Relaxed point defects in CaSiO3 (P-1)

Each is one defect in a periodic cell, named by the atoms that it adds and removes. Nearby atoms may have rearranged, and its site needn't be the most stable one. Unless it was free, the lattice is the bulk crystal's, which may come from another functional.

N in place of one O atom (Ca12NO35Si12, charge +1), loosely relaxed in r2SCAN:
60
Lattice="-0.7477 5.4793 7.6724 6.3346 -1.8398 7.6761 7.0677 7.3198 0.0038" pbc="T T T"
O 7.211 7.274 1.399
N 2.141 1.812 1.593
Si 1.528 0.245 2.178
Ca 4.969 3.716 2.348
O 5.034 1.842 3.707
O 1.427 3.428 3.761
O 4.828 5.606 3.818
O 8.47 7.507 3.77
Ca 1.336 5.238 5.18
Si 4.919 2.108 5.273
Ca 8.325 5.619 5.293
Si 4.798 5.297 5.377
Ca 8.359 9.124 5.372
O 4.551 3.684 5.568
O 10.699 6.014 5.91
O 3.645 1.311 5.96
O 6.275 1.786 6.111
O 6.128 5.652 6.22
O 3.456 5.993 6.173
O 3.456 8.596 6.176
O 6.124 8.963 6.178
O 8.709 7.321 6.892
Si 10.318 7.305 6.884
O 1.491 3.567 6.996
O 8.56 3.813 7.038
Si 3.298 7.292 7.189
Ca 6.341 -0.037 7.583
Ca 6.135 10.962 7.615
Ca 6.18 3.672 7.652
O 1.681 7.297 7.762
Ca 6.56 7.295 7.815
O 11.175 7.279 8.242
Si 2.388 3.516 8.337
O 3.992 3.525 8.375
Si 9.439 3.82 8.388
O 11.047 3.774 8.431
O 4.288 7.301 8.419
O 6.458 1.816 9.083
O 6.418 9.315 9.215
O 9.057 2.492 9.299
O 2.005 4.79 9.309
O 6.444 5.295 9.302
O 9.062 9.514 9.281
O 9.068 5.091 9.402
Si 7.855 1.531 9.838
Ca 4.269 1.714 9.943
Ca 11.372 5.512 10.031
O 7.906 7.322 9.975
Ca 4.25 5.438 10.061
Si 7.732 8.947 10.071
Si 7.74 5.698 10.181
O 4.262 3.538 11.356
O 11.08 7.237 11.475
O 7.69 9.328 11.621
O 7.702 5.403 11.757
Si 11.217 10.651 12.93
Ca 7.677 7.503 12.957
Si 11.108 7.489 13.049
O 10.848 9.09 13.31
O 5.517 3.664 13.744

N in place of one O atom (Ca12NO35Si12, charge +3), loosely relaxed in r2SCAN:
60
Lattice="-0.7477 5.4793 7.6724 6.3346 -1.8398 7.6761 7.0677 7.3198 0.0038" pbc="T T T"
O 4.698 5.467 0.842
O 7.458 7.532 1.135
O 2.699 4.125 1.798
Ca 5.087 3.67 2.397
N 1.895 1.668 2.518
O 1.882 1.052 3.572
O 4.952 1.746 3.661
O 5.182 5.618 3.753
O 1.136 3.705 4.023
Si 4.834 2.122 5.203
O 4.385 3.685 5.326
Si 4.898 5.245 5.272
Ca 1.27 5.481 5.322
Ca 8.334 5.32 5.501
Ca 8.306 9.357 5.646
O 10.613 5.998 5.845
O 3.599 1.305 5.958
O 3.579 6.011 5.962
O 6.201 1.902 6.056
O 6.092 8.998 6.219
O 6.159 5.455 6.263
O 8.605 7.311 6.762
Si 10.21 7.276 6.824
Si 3.337 7.207 7.047
O 8.55 3.643 7.19
O 1.464 3.737 7.15
Ca 6.056 0.086 7.382
O 1.686 6.921 7.461
Ca 6.062 10.962 7.634
Ca 6.2 3.609 7.708
Ca 6.51 7.244 7.788
O 11.019 7.217 8.213
O 4.051 3.39 8.337
Si 2.47 3.524 8.399
O 4.201 7.206 8.372
Si 9.43 3.646 8.537
Si 1.192 6.009 8.759
O 6.471 1.596 9.15
O 6.448 9.261 9.167
O 2.248 4.939 9.281
O 6.519 5.279 9.258
O 9.06 9.618 9.382
O 9.092 4.921 9.546
O 8.035 7.302 9.832
Ca 11.366 5.505 10.001
Ca 11.273 8.948 9.988
Ca 4.43 5.368 10.108
Si 7.738 8.905 10.06
Si 7.704 1.643 10.159
Si 7.778 5.712 10.17
O 4.226 3.477 11.325
O 11.121 7.177 11.489
O 7.629 9.21 11.625
O 7.621 5.515 11.751
Si 11.15 10.62 12.896
Ca 7.649 7.446 13.005
Si 11.083 7.481 13.053
O 10.765 9.072 13.3
O 5.408 3.68 13.748
O 9.765 6.749 13.841

N in place of one O atom (Ca12NO35Si12, atomic moments summing to 0.7 μB), loosely relaxed in r2SCAN:
60
Lattice="-0.7477 5.4793 7.6724 6.3346 -1.8398 7.6761 7.0677 7.3198 0.0038" pbc="T T T"
O 7.203 7.259 1.466
N 1.948 1.832 2.345
Ca 4.963 3.633 2.274
Si 1.426 0.202 2.405
O 5.139 1.808 3.681
O 5.026 5.517 3.702
O 1.203 3.715 3.988
O 8.283 7.248 3.966
Si 4.953 2.065 5.242
Si 4.912 5.241 5.262
Si 4.919 9.373 5.259
Ca 1.312 5.475 5.386
Ca 8.378 5.461 5.384
Ca 8.399 9.162 5.368
O 4.59 3.644 5.506
O 3.639 1.279 5.871
O 10.675 5.975 5.936
O 3.6 5.987 5.951
O 6.238 1.742 6.166
O 6.202 5.572 6.18
O 6.218 9.025 6.151
Si 3.264 7.308 6.904
O 8.729 7.334 6.911
Si 10.337 7.31 6.869
O 1.654 7.322 6.989
O 1.441 3.605 7.09
O 8.515 3.673 7.11
Ca 6.133 3.649 7.64
Ca 6.127 10.975 7.619
Ca 6.492 -0.007 7.687
Ca 6.529 7.306 7.726
O 4.159 7.317 8.235
O 11.218 7.328 8.212
Si 2.324 3.598 8.432
O 3.932 3.605 8.398
O 11.007 3.671 8.411
Si 9.4 3.705 8.45
O 6.452 1.881 9.165
O 6.428 5.352 9.202
O 6.415 9.269 9.199
O 9.025 2.427 9.442
O 1.96 4.893 9.397
O 9.055 5.028 9.392
O 9.038 9.61 9.403
O 7.993 7.312 9.824
Ca 4.265 1.785 9.947
Ca 4.231 5.495 9.974
Ca 11.362 5.489 9.981
Si 7.747 1.615 10.098
Si 7.723 5.717 10.099
Si 7.712 8.903 10.089
O 4.277 3.663 11.358
O 11.349 7.277 11.363
O 7.642 5.45 11.665
O 7.629 9.163 11.661
Si 11.241 10.716 12.924
Ca 7.666 7.337 13.076
O 10.942 9.122 13.202
O 9.943 6.778 13.608
O 5.469 3.747 13.822

N in place of one O atom (Ca12NO35Si12, charge +2, atomic moments summing to 0.7 μB), loosely relaxed in r2SCAN:
60
Lattice="-0.7477 5.4793 7.6724 6.3346 -1.8398 7.6761 7.0677 7.3198 0.0038" pbc="T T T"
O 4.701 5.492 0.836
O 7.435 7.463 1.099
O 2.687 4.18 1.781
Ca 5.034 3.655 2.389
N 1.988 1.721 2.499
Si 1.4 3.416 2.47
O 1.904 1.015 3.602
O 5.073 1.746 3.686
O 5.151 5.613 3.767
O 1.116 3.732 3.996
Si 4.882 2.111 5.221
O 4.398 3.667 5.333
Si 4.884 5.235 5.288
Ca 1.265 5.455 5.335
Ca 8.317 5.373 5.479
Ca 8.311 9.309 5.544
O 10.598 5.974 5.874
O 3.67 1.275 5.981
O 3.563 5.988 5.991
O 6.244 1.92 6.093
O 6.081 8.965 6.205
O 6.149 5.458 6.274
O 8.619 7.322 6.79
Si 10.225 7.272 6.841
O 1.473 3.655 7.086
Si 3.294 7.195 7.064
O 8.561 3.699 7.175
Ca 6.084 0.078 7.399
O 1.654 6.916 7.472
Ca 6.085 10.959 7.615
Ca 6.217 3.606 7.749
Ca 6.501 7.252 7.799
O 11.034 7.204 8.231
O 4.042 3.393 8.327
Si 2.452 3.517 8.359
O 4.19 7.214 8.371
Si 9.428 3.682 8.535
Si 1.147 6.062 8.857
O 6.48 1.623 9.135
O 2.216 4.925 9.218
O 6.426 9.267 9.181
O 6.499 5.293 9.293
O 9.053 9.61 9.36
O 9.097 4.972 9.531
O 8.009 7.317 9.859
Ca 11.43 5.501 9.995
Ca 11.292 8.957 9.975
Ca 4.359 5.384 10.099
Si 7.731 8.924 10.061
Si 7.775 5.72 10.188
O 4.166 3.482 11.32
O 11.094 7.173 11.48
O 7.641 9.246 11.624
O 7.647 5.513 11.77
Si 11.129 10.613 12.893
Ca 7.659 7.468 12.997
Si 11.072 7.461 13.048
O 10.769 9.056 13.297
O 5.394 3.685 13.718
O 9.751 6.733 13.84

N in place of one O atom (Ca30NO89Si30, charge -1), relaxed in r2SCAN:
150
Lattice="-0.7331 -9.1596 7.6723 -7.8227 5.4789 7.6688 -13.4096 1.8394 -7.6798" pbc="T T T"
O -13.299 1.654 -6.2
O -10.699 1.272 -5.957
Si -12.021 2.033 -5.242
O -15.47 3.636 -4.013
O -12.095 -1.863 -3.686
O -12.199 1.532 -3.728
Si -15.553 -0.246 -2.419
Si -8.469 -0.232 -2.423
Si -15.542 3.904 -2.443
Ca -12.074 -3.661 -2.256
Ca -12.06 -0.09 -2.26
O -8.785 -1.828 -2.155
O -16.843 3.138 -1.764
O -9.775 0.51 -1.737
O -14.223 3.556 -1.584
O -14.245 -3.769 -1.509
O -14.262 0.088 -1.51
O -7.175 0.102 -1.51
Si -17.2 1.832 -0.792
O -11.746 1.86 -0.799
Si -10.144 1.859 -0.831
O -19.044 5.434 -0.582
O -11.973 -1.854 -0.542
O -4.904 -1.838 -0.548
Ca -14.339 -1.83 -0.033
Ca -7.285 -1.828 -0.037
Ca -6.878 1.829 0.043
Ca -13.913 1.85 -0.006
Ca -13.885 -5.496 0.156
O -16.311 1.842 0.543
O -9.255 1.885 0.513
O -2.409 -1.862 0.741
O -16.551 -1.835 0.733
O -9.486 -1.832 0.746
O -16.551 5.445 0.718
Si -11.098 -1.826 0.806
Si -4.015 -1.836 0.791
Si -18.163 5.457 0.765
O -6.989 -3.552 1.535
O -14.044 -3.5 1.503
O -14.035 -0.071 1.502
O -6.965 -0.099 1.507
O -14.044 3.765 1.501
O -18.511 -0.524 1.733
O -11.43 -0.476 1.725
O -4.356 -0.514 1.741
O -18.509 4.135 1.731
O -11.444 4.202 1.75
O -11.457 -3.088 1.804
O -4.379 -3.141 1.763
O -19.505 1.806 2.124
O -12.411 1.85 2.134
O -5.359 1.828 2.155
Ca -9.184 -7.3 2.279
Ca -16.19 -3.677 2.268
Ca -9.204 -3.696 2.272
Ca -16.211 0.02 2.28
Ca -9.148 0.018 2.282
Ca -2.028 -0.007 2.29
Ca -16.218 3.638 2.26
Ca -9.168 3.642 2.255
N -12.452 -5.509 2.395
Si -5.689 -3.9 2.426
Si -5.668 0.234 2.416
Si -12.742 0.261 2.412
Si -19.819 3.393 2.408
Si -12.748 3.43 2.402
Si -12.776 -3.902 2.462
O -8.98 -5.51 3.674
O -16.193 -1.787 3.687
O -9.094 -1.789 3.691
O -2.052 -1.822 3.698
O -16.168 1.807 3.679
O -9.105 1.809 3.671
O -16.17 5.515 3.686
O -5.784 -7.352 3.986
O -5.787 -3.639 3.998
O -12.984 -3.461 4
O -19.943 -0.043 3.969
O -12.856 0.013 3.978
O -5.791 -0.039 3.976
O -12.868 3.685 3.975
Ca -12.818 -5.553 5.065
Si -9.182 -5.254 5.233
Si -16.294 -2.068 5.246
Si -9.215 -2.07 5.249
Si -16.287 2.064 5.249
Si -9.208 2.065 5.243
Si -2.128 -5.265 5.273
Ca -5.726 -5.476 5.405
Ca -19.898 -1.852 5.384
Ca -5.743 -1.851 5.381
Ca -12.831 -1.815 5.405
Ca -5.723 1.843 5.394
Ca -12.804 1.862 5.404
Ca -12.823 5.469 5.376
O -16.593 -3.667 5.499
O -9.526 -3.668 5.498
O -2.462 -3.678 5.528
O -9.524 3.651 5.515
O -10.513 -6.028 5.826
O -3.442 -6.026 5.927
O -17.611 -1.335 5.931
O -10.52 -1.316 5.937
O -3.454 -1.332 5.94
O -17.59 1.293 5.905
O -10.514 1.307 5.912
O -7.91 1.703 6.13
O -7.908 -5.591 6.17
O -15.016 -1.707 6.167
O -7.921 -1.738 6.162
O -14.989 1.727 6.151
O -5.396 -7.327 6.938
Si -3.784 -7.335 6.901
O -19.552 0.002 6.921
Si -17.948 -0.014 6.881
O -12.474 0.032 6.946
Si -10.868 0.003 6.89
O -5.4 0.001 6.926
O -5.637 -3.683 7.121
O -12.717 -3.63 7.116
Ca -15.062 -3.672 7.59
Ca -8.016 -3.666 7.622
Ca -8.012 3.637 7.624
Ca -14.694 -0.005 7.728
Ca -7.605 -0.018 7.716
O -2.901 -7.327 8.238
O -17.053 0.005 8.212
O -9.979 0.007 8.227
O -10.22 -3.661 8.409
Si -11.831 -3.648 8.445
Si -4.747 -3.676 8.458
O -7.708 -5.4 9.195
O -7.709 -1.957 9.179
O -14.789 -1.949 9.181
O -7.715 1.895 9.199
O -5.098 -4.988 9.425
O -12.173 -2.338 9.42
O -13.191 -0.008 9.831
Ca -9.9 1.789 9.95
Ca -9.88 -1.829 9.974
Si -6.406 -5.744 10.089
Si -13.499 -1.606 10.092
Si -6.414 -1.618 10.088
O -9.83 -3.647 11.37
O -9.839 -0.044 11.369
O -6.521 -5.481 11.658
Si -9.941 -3.91 12.935
O -11.262 -3.173 13.61
O -8.655 -3.57 13.847
